Relaxed surfaces of KMoO3 (Cmmm)

Miller indices refer to the conventional cell with roughly a = 5.8 Å, b = 11.8 Å, c = 3.8 Å. A slab's termination, or an adsorbate's site, needn't be the most stable one. Unless it was free, the lattice is the bulk crystal's, which may come from another functional.

A (201) slab (20 K, 20 Mo and 60 O atoms), relaxed in r2SCAN with the first 24 atoms held:
100
Lattice="9.6453 0 0 0 11.6776 0 0 0 27.3323" pbc="T T F"
Mo 4.873 0 12.545
Mo 9.623 0 12.451
Mo 0.05 5.839 12.545
Mo 4.8 5.839 12.451
O 8.112 0 13.613
O 3.29 5.839 13.613
O 3.373 0 13.72
O 0.92 1.266 13.666
O 5.743 1.416 13.666
K 3.331 2.919 13.666
K 8.154 2.919 13.666
O 0.92 4.423 13.666
O 5.743 4.573 13.666
O 8.195 5.839 13.72
O 5.743 7.105 13.666
O 0.92 7.255 13.666
K 3.331 8.758 13.666
K 8.154 8.758 13.666
O 5.743 10.262 13.666
O 0.92 10.412 13.666
Mo 6.612 0 14.787
Mo 1.789 5.839 14.787
Mo 1.862 0 14.881
Mo 6.685 5.839 14.881
O 4.226 0 8.272
O 9.049 5.839 8.272
K 9.05 2.693 8.54
K 4.227 3.146 8.54
K 4.227 8.532 8.54
K 9.05 8.985 8.54
O 9.012 0 8.894
O 4.191 5.839 8.895
O 2.057 1.439 9.003
O 6.88 4.399 9.003
O 6.88 7.278 9.003
O 2.057 10.238 9.003
O 6.578 1.368 9.21
O 1.755 4.471 9.209
O 1.755 7.207 9.209
O 6.578 10.31 9.21
Mo 5.47 0 9.533
Mo 0.648 5.839 9.533
Mo 2.616 0 9.819
Mo 7.438 5.839 9.819
Mo 8.175 0 10.415
Mo 3.353 5.839 10.415
O 4.237 1.178 10.787
O 9.06 4.66 10.788
O 9.06 7.017 10.788
O 4.237 10.499 10.787
O 1.575 0 11.276
O 8.825 1.541 11.346
K 1.449 2.88 11.325
K 6.271 2.959 11.325
O 4.003 4.298 11.346
O 6.398 5.839 11.277
O 4.003 7.38 11.346
K 6.271 8.718 11.325
K 1.449 8.798 11.325
O 8.825 10.137 11.346
O 6.484 0 11.392
O 1.662 5.839 11.392
O 5.001 0 15.94
O 0.178 5.839 15.94
O 2.66 1.541 15.986
K 0.391 2.88 16.007
K 5.214 2.959 16.007
O 7.482 4.298 15.987
O 7.482 7.38 15.987
K 5.214 8.718 16.007
K 0.391 8.798 16.007
O 2.66 10.137 15.986
O 0.265 0 16.056
O 5.087 5.839 16.056
O 7.248 1.178 16.545
O 2.425 4.66 16.545
O 2.425 7.017 16.545
O 7.248 10.499 16.545
Mo 3.31 0 16.917
Mo 8.132 5.839 16.917
Mo 8.869 0 17.513
Mo 4.047 5.839 17.513
Mo 6.015 0 17.799
Mo 1.192 5.839 17.8
O 4.907 1.368 18.123
O 0.084 4.471 18.123
O 0.084 7.207 18.123
O 4.907 10.31 18.123
O 9.428 1.439 18.329
O 4.605 4.399 18.329
O 4.605 7.278 18.329
O 9.428 10.238 18.329
O 2.473 0 18.438
O 7.294 5.839 18.438
K 2.435 2.693 18.792
K 7.258 3.146 18.793
K 7.258 8.532 18.793
K 2.435 8.985 18.792
O 7.259 0 19.061
O 2.436 5.839 19.06

A (121) slab (16 K, 16 Mo and 48 O atoms, net moment 1.2 μB), relaxed in r2SCAN with the first 40 atoms held:
80
Lattice="7.0337 0 0 -2.9052 13.3191 0 0 0 28.2611" pbc="T T F"
O -1.032 5.459 11.931
K 6.212 0.634 12.024
O 1.453 2.337 12.045
O 3.67 3.982 11.992
K 1.242 7.294 12.024
Mo 2.224 10.639 11.996
O 1.032 12.25 12.003
Mo 0.26 3.948 12.053
O 3.517 9.129 12.118
O -1.185 10.606 12.057
O 3.517 11.348 13.335
Mo 2.645 3.209 13.4
O 1.453 4.82 13.408
K 3.727 6.523 13.429
O -1.032 8.227 13.449
O 1.185 9.871 13.396
K -1.242 13.183 13.429
O 3.937 1.699 13.522
O 6.269 3.176 13.461
Mo 4.809 9.838 13.457
O 3.937 3.918 14.739
O 1.606 2.441 14.8
K -0.822 5.753 14.833
Mo 0.16 9.099 14.804
O -1.032 10.71 14.812
K 1.242 12.413 14.833
O 6.422 0.797 14.854
Mo 5.23 2.408 14.861
O 1.453 7.588 14.926
O 3.784 9.065 14.865
O 1.453 9.808 16.143
Mo 0.581 1.669 16.208
O -0.612 3.28 16.216
K 1.663 4.983 16.237
O -0.879 8.331 16.204
K 3.727 11.643 16.237
O 1.873 0.158 16.33
O 4.205 1.636 16.269
O 3.937 6.686 16.258
Mo 2.745 8.297 16.265
K 6.252 3.016 8.139
O 2.384 6.327 8.112
O -2.362 10.921 8.256
K 2.229 9.383 8.377
O 6.575 0.344 8.48
O 3.577 3.725 9.131
O 0.495 11.539 9.089
O 5.587 5.567 9.16
Mo 4.321 12.268 9.301
Mo 2.608 5.297 9.495
O 1.142 4.805 10.444
O -1.385 12.798 10.41
K 3.367 1.47 10.466
Mo 4.848 4.748 10.507
K -1.602 8.06 10.535
O 3.117 11.602 10.458
O 6.033 3.16 10.726
O 3.489 6.373 10.745
O 1.084 9.497 10.734
Mo 0.115 11.165 10.742
O 1.842 2.458 17.535
Mo 4.855 7.772 17.519
O 3.885 9.439 17.528
O 1.48 12.563 17.516
K -0.462 10.876 17.726
O 6.733 0.812 17.817
Mo 3.027 0.869 17.754
K 4.507 4.147 17.795
O 1.852 7.334 17.803
O -0.679 6.138 17.851
Mo 5.267 0.32 18.766
Mo 0.648 6.668 18.96
O 2.287 0.05 19.101
O 4.298 1.893 19.13
O 4.474 7.397 19.172
O 1.3 5.273 19.781
K 2.741 9.553 19.884
O 0.298 8.015 20.005
K 1.622 2.602 20.122
O 2.586 12.61 20.149

A (131) slab (20 K, 20 Mo and 60 O atoms, net moment 2.1 μB), relaxed in r2SCAN with the first 38 atoms held:
100
Lattice="7.0337 0 0 -0.8409 15.1225 0 0 0 27.9262" pbc="T T F"
O 3.937 0.479 11.922
O 3.517 8.04 11.922
O 6.269 1.942 12.137
Mo 2.645 1.985 12.083
Mo 2.224 9.547 12.083
O 5.848 9.503 12.137
O 1.453 3.567 12.39
O 1.032 11.128 12.39
K 3.727 5.237 12.726
K 3.307 12.798 12.726
O 6.002 6.906 13.063
O 5.581 14.468 13.063
O 1.606 0.971 13.316
O 1.185 8.532 13.316
Mo 5.23 0.927 13.37
Mo 4.809 8.488 13.37
O 3.937 2.434 13.531
O 3.517 9.995 13.531
K 6.212 4.219 13.963
K 5.791 11.781 13.963
O 1.453 6.005 14.395
O 1.032 13.566 14.395
Mo 0.16 7.512 14.557
O 3.784 7.468 14.61
O 3.364 15.029 14.61
Mo -0.26 15.073 14.557
O 6.422 1.532 14.863
O 6.002 9.093 14.863
K 1.663 3.202 15.2
K 1.242 10.763 15.2
O 3.937 4.871 15.537
O 3.517 12.433 15.537
Mo 2.745 6.453 15.843
O 6.155 6.497 15.79
Mo 2.325 14.014 15.843
O 5.734 14.058 15.79
O 1.873 0.399 16.004
O 1.453 7.96 16.004
K -0.104 3.525 7.051
O 2.331 5.751 7.477
O 1.68 13.464 7.579
O 3.676 3.21 8.048
O 3.08 10.908 8.058
O 5.572 5.136 8.461
K 2.66 8.345 8.519
O 5.118 12.668 8.512
Mo 2.117 12.266 8.743
K 3.29 0.758 8.811
Mo 2.695 4.613 8.757
O 6.098 2.398 9.425
O 1.187 3.9 9.481
O 5.651 9.926 9.458
Mo 4.979 3.972 9.624
Mo 4.613 11.478 9.648
O 0.683 11.595 9.59
O 3.005 13.178 10.038
O 3.475 5.603 10.111
K 5.508 7.327 10.181
K 5.188 14.87 10.196
O 1.035 8.766 10.547
O 1.445 1.186 10.57
O 3.613 2.98 10.802
O 3.178 10.559 10.79
Mo 0.381 2.762 10.991
Mo -0.028 10.306 11
O 6.136 4.392 11.128
O 5.636 11.959 11.162
K 1.131 6.21 11.568
K 0.714 13.771 11.619
K 4.255 2.229 16.307
K 3.839 9.79 16.358
O 6.367 4.041 16.765
O 5.868 11.608 16.798
Mo 4.997 5.693 16.926
Mo 4.588 13.237 16.935
O 1.792 5.441 17.136
O 1.357 13.02 17.124
O 3.935 7.234 17.38
O 3.524 14.814 17.356
K 6.815 1.13 17.73
K 6.495 8.672 17.745
O 1.495 10.397 17.815
O 1.964 2.822 17.888
O 4.287 4.405 18.336
Mo 0.356 4.522 18.278
Mo -0.009 12.027 18.303
O 3.783 12.1 18.446
O 6.352 6.074 18.468
O 5.905 13.602 18.502
K 2.52 0.119 19.115
Mo 2.853 3.734 19.183
Mo 2.275 11.387 19.17
O -0.149 3.332 19.415
K 2.31 7.655 19.407
O -0.602 10.864 19.465
O 1.889 5.092 19.868
O 1.293 12.79 19.878
O 3.29 2.536 20.347
O 2.638 10.248 20.449
K 5.073 12.475 20.875

A (111) slab (16 K, 16 Mo and 48 O atoms), relaxed in r2SCAN with the first 30 atoms held:
80
Lattice="7.0337 0 0 2.0643 12.1089 0 0 0 27.5804" pbc="T T F"
O 1.606 4.158 11.606
O 6.155 10.212 11.606
Mo 5.23 4.14 11.672
Mo 2.745 10.194 11.672
O 6.422 2.571 12.039
O 3.937 8.625 12.039
K 4.148 0.909 12.413
K 1.663 6.964 12.413
O 6.422 5.302 12.788
O 3.937 11.357 12.788
O 4.205 3.715 13.221
Mo 7.614 3.733 13.154
O 1.72 9.769 13.221
Mo 5.13 9.788 13.154
O 1.873 2.292 13.623
O 6.422 8.347 13.623
K 6.632 0.486 13.958
K 4.148 6.54 13.958
O 1.873 4.734 14.292
O 6.422 10.788 14.292
O 6.575 3.311 14.694
O 4.09 9.365 14.694
Mo 3.165 3.293 14.761
Mo 7.714 9.347 14.761
O 4.358 1.724 15.127
O 1.873 7.778 15.127
K 2.083 0.062 15.502
K 6.632 6.117 15.502
O 4.358 4.455 15.877
O 1.873 10.509 15.877
O 7.373 5.442 7.269
O 4.888 11.497 7.269
K 3.156 2.115 7.526
K 7.706 8.169 7.526
O 3.357 4.898 8.415
O 7.906 10.952 8.415
Mo 7.577 4.842 8.898
Mo 5.092 10.896 8.898
O 1.353 3.148 8.979
O 5.902 9.203 8.979
K 6.016 1.656 9.429
K 3.532 7.71 9.429
O 3.899 0.17 9.78
O 1.414 6.224 9.78
O 6.076 4.614 9.867
O 3.592 10.668 9.867
Mo 2.791 4.522 10.028
Mo 7.34 10.576 10.027
O 3.98 3.046 10.54
O 8.529 9.1 10.54
K 1.623 1.381 11.01
K 6.172 7.435 11.01
O 3.978 5.617 11.17
O 8.527 11.671 11.17
Mo 5.632 2.935 16.204
Mo 3.147 8.99 16.204
O 2.155 2.848 16.393
O 6.704 8.902 16.393
O 6.797 1.297 16.522
O 4.313 7.351 16.523
K 2.406 5.677 17.176
K 6.955 11.732 17.176
O 6.833 4.166 17.287
O 4.348 10.221 17.287
Mo 0.695 2.522 17.64
Mo 5.244 8.576 17.64
O 4.718 2.509 17.978
O 2.234 8.563 17.977
O 2.353 0.932 18.317
O 6.902 6.987 18.318
Mo 3.273 2.297 19.021
O 2.242 3.761 18.997
Mo 7.822 8.352 19.021
O 6.791 9.816 18.997
O 7.19 2.153 19.239
O 4.705 8.207 19.24
K 6.692 4.796 19.893
K 4.207 10.85 19.893
O 3.773 1.887 20.609
O 8.322 7.942 20.609
